Relaxed structures: P-4m2 AlInAs2(112) [zincblende (110)] on Ibam Ba2ZnAs2(110)

3 cells of AlInAs2(112) on 3 of Ba2ZnAs2(110), with [11-1] along [1-11]; the film is strained by +2.9% and −1.4% in the plane and −0.8% along its normal. The learned potential PET-MAD placed the film on the substrate, for up to three pairs of terminations. DFT then relaxed up to 6 Å on each side of the interface, with the rest of the substrate held and the rest of the film rigid, and the same atoms of each slab alone.

The interface (33 Al, 114 As, 48 Ba, 33 In and 24 Zn atoms), relaxed in r2SCAN+rVV10:
252
Lattice="3.2715 7.5479 0 -16.3574 7.5479 0 0 0 60.48" pbc="T T F"
Ba -0.005 1.226 7.101
Ba -9.819 8.774 7.101
Ba -3.276 8.774 7.101
As -13.087 8.777 7.77
As -6.545 8.777 7.77
As -0.002 8.777 7.77
Ba -3.274 4.401 8.64
Ba -13.088 11.948 8.64
Ba -6.545 11.948 8.64
As -6.547 3.68 9.075
As -0.004 3.68 9.075
As -9.818 11.228 9.075
Zn -1.694 1.82 9.695
Zn -14.669 9.367 9.691
Zn -11.508 9.368 9.695
Zn -8.126 9.367 9.691
Zn -4.965 9.368 9.695
Zn -1.583 9.367 9.691
As -9.815 7.455 10.156
As -3.272 7.455 10.156
As -13.087 15.003 10.156
Ba -13.088 6.683 10.526
Ba -6.545 6.683 10.526
Ba -0.003 6.683 10.526
As -3.274 2.52 11.543
As -13.088 10.068 11.543
As -6.545 10.068 11.543
Ba 0 2.568 12.341
Ba -9.814 10.116 12.341
Ba -3.271 10.116 12.341
Ba -9.814 5.565 13.029
Ba -3.272 5.565 13.029
Ba -13.086 13.113 13.029
As -6.543 5.617 13.856
As 0 5.617 13.856
As -9.814 13.165 13.856
Ba -13.086 8.892 14.733
Ba -6.543 8.892 14.733
Ba 0 8.892 14.733
As 0 0.643 15.173
As -9.814 8.191 15.173
As -3.272 8.191 15.173
Zn -11.45 6.272 15.747
Zn -8.179 6.272 15.747
Zn -4.907 6.273 15.747
Zn -1.636 6.272 15.747
Zn 1.636 6.273 15.747
Zn -11.45 13.82 15.747
As -3.271 4.354 16.322
As -13.086 11.902 16.322
As -6.543 11.902 16.322
Ba -6.543 3.653 16.762
Ba 0 3.653 16.762
Ba -9.814 11.201 16.762
As -13.086 6.928 17.639
As -6.543 6.928 17.639
As 0 6.928 17.639
Ba -9.814 6.98 18.466
Ba -3.271 6.98 18.466
Ba -13.086 14.528 18.466
Ba -3.271 2.429 19.153
Ba -13.086 9.977 19.153
Ba -6.543 9.977 19.153
As 0 2.481 19.98
As -9.814 10.029 19.98
As -3.272 10.029 19.98
Ba -6.543 5.755 20.857
Ba 0 5.755 20.857
Ba -9.814 13.303 20.857
As -9.814 5.054 21.298
As -3.272 5.054 21.298
As -13.086 12.602 21.298
Zn -4.907 3.136 21.872
Zn -1.636 3.136 21.872
Zn -14.722 10.684 21.872
Zn -11.45 10.684 21.872
Zn -8.179 10.684 21.872
Zn -4.907 10.684 21.872
As -13.086 8.766 22.446
As -6.543 8.766 22.446
As 0 8.766 22.446
Ba 0 0.517 22.887
Ba -9.814 8.065 22.887
Ba -3.272 8.065 22.887
As -6.543 3.791 23.764
As 0 3.792 23.764
As -9.814 11.339 23.764
Ba -3.271 3.844 24.59
Ba -13.086 11.392 24.59
Ba -6.543 11.392 24.59
Ba -13.086 6.84 25.278
Ba -6.543 6.84 25.278
Ba 0 6.841 25.278
As -3.214 6.87 26.12
As -9.808 6.908 26.176
As -13.01 14.429 26.175
Ba -3.26 10.144 27.045
Ba -9.777 10.197 26.991
Ba 0.039 2.634 27.057
As -13.086 9.507 27.301
As -3.273 1.89 27.429
As -6.495 9.464 27.458
Zn -8.134 7.53 27.943
Zn -4.896 7.458 27.94
Zn -11.552 7.593 27.95
Zn -1.571 7.447 28.028
Zn 1.712 7.391 27.966
Zn -14.546 7.568 28.095
As -9.744 13.119 28.399
As -6.532 5.61 28.48
As 0.06 5.631 28.674
Ba -3.237 4.865 29.019
Ba -12.987 12.314 29.141
Ba -9.635 4.891 29.263
As -9.899 8.322 29.724
As 0.061 0.762 29.797
As -3.373 8.114 29.871
Ba 0.237 8.432 30.535
Ba -6.496 8.102 30.609
Ba -12.728 7.085 31.056
As -3.107 4.186 32.339
In -3.568 6.817 32.292
Al -16.03 8.218 32.26
In -9.485 9.113 32.288
As -7.299 10.769 32.281
As -12.348 13.323 32.302
As -8.649 6.543 32.535
As -13.948 9.529 32.475
In 1.901 4.447 32.908
As -1.677 8.393 32.938
Al -5.133 3.162 33.153
Al -10.528 5.361 33.332
As -1.152 1.369 34.285
As -5.195 7.383 34.44
In -5.802 9.95 34.379
Al -1.911 3.737 34.464
As -12.342 6.42 34.537
In -11.23 12.443 34.511
As -6.904 3.901 34.583
Al -7.4 6.302 34.607
Al -12.839 8.913 34.579
As -10.612 9.897 34.58
As 0.203 5.005 34.734
In -0.093 7.607 34.757
As -3.227 4.448 36.476
Al -3.844 6.882 36.534
In -0.005 0.597 36.554
In -5.457 3.065 36.636
As -8.698 7.023 36.572
Al -9.263 9.425 36.605
As -14.144 9.517 36.57
As -7.075 10.561 36.642
Al 1.654 4.372 36.657
In -10.889 5.599 36.653
As -12.55 13.107 36.692
As -1.673 8.051 36.785
As 0.321 5.091 38.586
As -5.132 7.607 38.586
As -10.584 10.123 38.586
In -1.908 3.73 38.672
In -7.36 6.246 38.672
Al -0.271 7.509 38.675
In -12.813 8.762 38.672
Al -5.724 10.025 38.675
Al -11.176 12.541 38.675
As -1.388 1.151 38.762
As -6.84 3.667 38.762
As -12.293 6.183 38.762
As -1.594 8.222 40.648
As -7.046 10.738 40.648
As -12.499 13.254 40.648
Al -0.004 0.576 40.737
Al -5.457 3.092 40.737
In 1.63 4.345 40.734
Al -10.909 5.608 40.737
In -3.822 6.861 40.734
In -9.275 9.377 40.734
As -3.302 4.282 40.824
As -8.755 6.798 40.824
As -14.207 9.314 40.824
As -1.327 1.289 42.71
As -6.78 3.805 42.71
As -12.232 6.321 42.71
Al -1.919 3.707 42.799
Al -7.371 6.223 42.799
In -0.285 7.476 42.796
Al -12.824 8.739 42.799
In -5.737 9.992 42.796
In -11.189 12.508 42.796
As 0.236 4.897 42.886
As -5.217 7.413 42.886
As -10.669 9.929 42.886
As -3.242 4.42 44.772
As -8.694 6.936 44.772
As -14.147 9.451 44.772
In -0.018 0.543 44.858
In -5.47 3.059 44.858
Al 1.619 4.322 44.861
In -10.923 5.575 44.858
Al -3.833 6.838 44.861
As -1.679 8.028 44.947
Al -9.286 9.354 44.861
As -7.131 10.544 44.947
As -12.584 13.06 44.947
As 0.296 5.035 46.834
As -5.156 7.551 46.834
As -10.609 10.067 46.834
In -1.932 3.674 46.92
In -7.385 6.19 46.92
Al -0.295 7.453 46.923
In -12.837 8.706 46.92
Al -5.748 9.969 46.923
Al -11.2 12.485 46.923
As -1.412 1.095 47.009
As -6.865 3.611 47.009
As -12.317 6.127 47.009
As -1.582 8.152 48.92
As -7.034 10.668 48.92
As -12.486 13.184 48.92
Al -0.023 0.507 48.961
Al -5.475 3.023 48.961
In 1.628 4.287 48.955
Al -10.928 5.539 48.961
In -3.824 6.803 48.955
In -9.276 9.319 48.955
As -3.313 4.217 49.081
As -8.766 6.733 49.081
As -14.218 9.249 49.081
As -1.371 1.242 50.922
As -6.824 3.758 50.922
As -12.276 6.274 50.922
Al -1.941 3.662 51.099
As 0.211 4.841 51.116
Al -7.394 6.178 51.099
As -5.241 7.357 51.116
Al -12.846 8.694 51.099
As -10.694 9.873 51.116
In -0.329 7.422 51.161
In -5.782 9.938 51.161
In -11.234 12.454 51.161
In -5.102 2.858 52.634
In -10.554 5.374 52.634
Al -3.474 6.578 52.596
In -16.007 7.89 52.634
Al -8.926 9.094 52.596
Al -14.379 11.61 52.596
As -3.015 4.279 53.225
As -8.467 6.795 53.225
As -13.92 9.311 53.225
As -1.646 7.931 53.408
As -7.099 10.447 53.408
As -12.551 12.963 53.408

The strained slab of P-4m2 AlInAs2(112) [zincblende (110)] alone (33 Al, 66 As and 33 In atoms), relaxed in r2SCAN+rVV10:
132
Lattice="3.2715 7.5479 0 -16.3574 7.5479 0 0 0 34.56" pbc="T T F"
As -1.482 8.25 6.674
As -6.934 10.766 6.674
As -12.387 13.282 6.674
As -3.018 4.166 6.824
As -8.471 6.682 6.824
As -13.923 9.198 6.824
In -3.4 6.671 7.411
In -8.852 9.187 7.411
In -14.304 11.703 7.411
Al -5.004 2.966 7.505
Al -10.456 5.482 7.504
Al -15.909 7.998 7.505
In -0.247 7.512 8.902
In -5.7 10.028 8.902
In -11.152 12.544 8.903
As -1.287 1.332 8.962
Al -1.881 3.749 8.973
As -6.739 3.848 8.962
Al -7.334 6.265 8.973
As -12.192 6.364 8.963
Al -12.786 8.781 8.973
As 0.275 4.934 9.14
As -5.178 7.45 9.14
As -10.63 9.966 9.14
As -3.185 4.456 10.993
As -8.637 6.972 10.993
As -14.089 9.488 10.993
In 0.045 0.551 11.115
In -5.408 3.067 11.115
Al 1.68 4.363 11.116
In -10.86 5.583 11.115
Al -3.772 6.879 11.116
As -1.591 8.038 11.143
Al -9.225 9.395 11.116
As -7.043 10.554 11.143
As -12.496 13.07 11.143
As 0.349 5.076 13.065
As -5.104 7.592 13.065
As -10.556 10.108 13.065
As -1.36 1.137 13.24
As -6.812 3.652 13.24
In -1.88 3.716 13.151
As -12.265 6.168 13.24
In -7.332 6.232 13.151
Al -0.243 7.494 13.154
In -12.785 8.748 13.151
Al -5.696 10.01 13.154
Al -11.148 12.526 13.154
As -1.566 8.207 15.127
As -7.018 10.723 15.127
As -12.471 13.239 15.127
Al 0.023 0.561 15.216
Al -5.429 3.077 15.216
In 1.658 4.331 15.213
Al -10.881 5.593 15.216
In -3.795 6.847 15.213
In -9.247 9.363 15.213
As -3.274 4.267 15.302
As -8.727 6.783 15.302
As -14.179 9.299 15.302
As -1.299 1.274 17.189
As -6.752 3.79 17.189
As -12.204 6.306 17.189
Al -1.891 3.692 17.278
Al -7.343 6.208 17.278
In -0.257 7.462 17.275
Al -12.796 8.724 17.278
In -5.709 9.978 17.275
In -11.161 12.493 17.275
As 0.264 4.882 17.364
As -5.189 7.398 17.364
As -10.641 9.914 17.364
In 0.01 0.529 19.337
In -5.442 3.045 19.337
Al 1.647 4.307 19.34
As -3.214 4.405 19.251
In -10.895 5.561 19.337
Al -3.805 6.823 19.34
As -8.666 6.921 19.251
Al -9.258 9.339 19.34
As -14.119 9.437 19.251
As -1.651 8.013 19.426
As -7.103 10.529 19.426
As -12.556 13.045 19.426
As 0.324 5.02 21.313
As -5.128 7.536 21.313
As -10.581 10.052 21.313
In -1.904 3.66 21.399
In -7.357 6.176 21.399
Al -0.267 7.438 21.402
In -12.809 8.691 21.399
Al -5.72 9.954 21.402
Al -11.172 12.47 21.402
As -1.384 1.08 21.488
As -6.837 3.596 21.488
As -12.289 6.112 21.488
Al 0.005 0.493 23.439
Al -5.447 3.009 23.439
In 1.656 4.273 23.434
Al -10.9 5.525 23.439
In -3.796 6.789 23.434
As -1.554 8.138 23.399
In -9.248 9.305 23.434
As -7.006 10.654 23.399
As -12.459 13.17 23.399
As -3.285 4.203 23.559
As -8.738 6.719 23.559
As -14.19 9.235 23.559
As -1.343 1.227 25.4
As -6.795 3.743 25.4
As -12.248 6.259 25.4
Al -1.913 3.647 25.577
As 0.239 4.826 25.595
Al -7.366 6.163 25.577
As -5.213 7.342 25.595
In -0.301 7.407 25.64
Al -12.818 8.679 25.577
As -10.666 9.858 25.595
In -5.754 9.923 25.64
In -11.206 12.439 25.64
In -5.074 2.844 27.113
In -10.526 5.359 27.113
Al -3.446 6.564 27.074
In -15.979 7.875 27.113
Al -8.899 9.08 27.074
Al -14.351 11.595 27.074
As -2.987 4.264 27.704
As -8.439 6.78 27.704
As -13.892 9.296 27.704
As -1.618 7.916 27.887
As -7.071 10.432 27.887
As -12.523 12.948 27.887
